Relaxed surfaces of GeNbRu2 (Fm-3m)

Miller indices refer to the conventional cell with roughly a = 6.2 Å. A slab's termination, or an adsorbate's site, needn't be the most stable one. Unless it was free, the lattice is the bulk crystal's, which may come from another functional.

A (110) slab (7 Ge, 7 Nb and 14 Ru atoms), relaxed in PBEsol:
28
Lattice="4.3371 0 0 0 6.1337 0 0 0 27.7914" pbc="T T F"
Ge 0 0 7.214
Nb 0 3.067 7.363
Ru 2.169 1.516 7.548
Ru 2.169 4.618 7.548
Nb 2.169 0 9.494
Ge 2.169 3.067 9.528
Ru 0 1.559 9.594
Ru 0 4.575 9.594
Ge 0 0 11.707
Nb 0 3.067 11.717
Ru 2.169 1.542 11.766
Ru 2.169 4.591 11.766
Nb 2.169 0 13.896
Ru 0 1.529 13.896
Ge 2.169 3.067 13.896
Ru 0 4.604 13.896
Ru 2.169 1.542 16.025
Ru 2.169 4.591 16.025
Ge 0 0 16.085
Nb 0 3.067 16.074
Ru 0 1.559 18.197
Ru 0 4.575 18.197
Nb 2.169 0 18.297
Ge 2.169 3.067 18.264
Ru 2.169 1.516 20.243
Ru 2.169 4.618 20.243
Nb 0 3.067 20.429
Ge 0 0 20.577

A (111) slab (8 Ge, 8 Nb and 16 Ru atoms), relaxed in PBEsol with the first 14 atoms held:
32
Lattice="4.3371 0 0 0 7.5122 0 0 0 28.9451" pbc="T T F"
Ru 2.169 1.252 11.817
Ru 0 5.008 11.817
Nb 0 0 12.702
Nb 2.169 3.756 12.702
Ru 0 2.504 13.587
Ru 2.169 6.26 13.587
Ge 2.169 1.252 14.473
Ge 0 5.008 14.473
Ru 0 0 15.358
Ru 2.169 3.756 15.358
Nb 0 2.504 16.243
Nb 2.169 6.26 16.243
Ru 2.169 1.252 17.128
Ru 0 5.008 17.128
Ge 0 7.388 7.629
Ru 0 2.363 8.494
Ru 2.169 6.303 8.548
Nb 2.169 1.254 8.982
Nb 0 4.946 9.024
Ru 2.169 3.759 10.103
Ru 0 7.48 10.212
Ge 0 2.52 10.914
Ge 2.169 6.237 10.953
Ge 0 0.023 17.992
Ge 2.169 3.741 18.031
Ru 2.169 6.292 18.733
Ru 0 2.501 18.842
Nb 2.169 1.314 19.921
Nb 0 5.006 19.963
Ru 0 7.469 20.397
Ru 2.169 3.897 20.451
Ge 2.169 6.385 21.316

A (331) slab (16 Ge, 16 Nb and 32 Ru atoms), relaxed in PBEsol:
64
Lattice="8.6743 0 0 2.1686 9.4526 0 0 0 26.0372" pbc="T T F"
Ge 2.175 9.243 7.573
Ru 4.255 7.815 8.034
Ru 8.77 7.809 8.033
Nb 2.172 6.37 8.051
Nb 6.502 6.348 8.151
Ge 2.166 3.421 8.699
Ge 6.509 3.398 8.686
Ru 4.351 4.875 8.662
Ru 8.66 4.863 8.669
Nb 2.196 0.529 9.293
Nb 6.481 0.522 9.285
Ru 8.68 1.878 9.273
Ru 4.335 1.997 9.287
Ru 6.508 8.382 9.804
Ru 2.172 8.37 9.979
Ge 4.342 6.923 10.264
Ge 8.672 6.914 10.259
Ru 6.499 5.439 10.614
Ru 2.177 5.469 10.604
Nb 4.327 3.939 10.903
Nb 8.686 3.937 10.88
Ru 2.156 2.472 11.319
Ru 6.521 2.483 11.286
Ge 4.33 0.958 11.557
Ge 8.684 0.974 11.599
Ru 8.68 8.976 11.94
Ru 4.335 8.983 11.963
Nb 6.507 7.505 12.248
Nb 2.172 7.463 12.358
Ru 4.345 6.009 12.674
Ru 8.669 5.994 12.655
Ge 2.163 4.478 13.01
Ge 6.512 4.477 13.027
Ru 4.33 2.946 13.363
Ru 8.679 2.961 13.383
Nb 6.503 1.492 13.679
Nb 2.168 1.45 13.789
Ru 6.508 9.424 14.075
Ru 10.837 9.432 14.098
Ge 8.664 7.981 14.438
Ge 4.345 7.997 14.481
Ru 6.519 6.483 14.718
Ru 2.153 6.472 14.751
Nb 4.348 5.016 15.134
Nb 8.662 5.018 15.157
Ru 2.175 3.516 15.423
Ru 6.497 3.486 15.433
Ge 4.332 2.032 15.773
Ge 8.676 2.041 15.778
Ru 6.503 0.585 16.059
Ru 2.166 0.574 16.233
Ru 4.339 6.958 16.75
Nb 6.478 8.426 16.744
Ru 8.669 7.077 16.764
Nb 2.193 8.433 16.752
Ge 6.509 5.534 17.338
Ru 4.324 4.08 17.375
Ru 8.688 4.092 17.368
Ge 2.166 5.557 17.352
Nb 2.173 2.607 17.886
Ru 4.419 1.14 18.004
Ru 8.579 1.146 18.004
Nb 6.503 2.585 17.987
Ge 8.668 9.165 18.465

A (211) slab (9 Ge, 9 Nb and 18 Ru atoms), relaxed in PBEsol with the first 12 atoms held:
36
Lattice="4.3371 0 0 0 10.6238 0 0 0 24.7962" pbc="T T F"
Ge 2.169 0 11.146
Ru 2.169 2.656 11.146
Nb 2.169 5.312 11.146
Ru 2.169 7.968 11.146
Nb 0 1.771 12.398
Ru 0 4.427 12.398
Ge 0 7.083 12.398
Ru 0 9.738 12.398
Ru 2.169 0.885 13.65
Ge 2.169 3.541 13.65
Ru 2.169 6.197 13.65
Nb 2.169 8.853 13.65
Ge 0 0.153 7.492
Nb 0 5.444 7.491
Ru 0 2.781 7.639
Ru 0 8.115 7.661
Ge 2.169 7.185 8.383
Nb 2.169 1.835 8.466
Ru 2.169 4.621 8.638
Ru 2.169 9.937 8.738
Ge 0 3.558 9.926
Ru 0 6.208 9.93
Nb 0 8.886 9.852
Ru 0 0.925 9.997
Ru 0 2.617 14.799
Nb 0 5.279 14.944
Ru 0 7.957 14.867
Ge 0 10.607 14.87
Ru 2.169 4.228 16.058
Ru 2.169 9.545 16.158
Nb 2.169 1.706 16.33
Ge 2.169 6.98 16.413
Ru 0 6.05 17.135
Ru 0 0.76 17.157
Ge 0 3.388 17.304
Nb 0 8.721 17.305
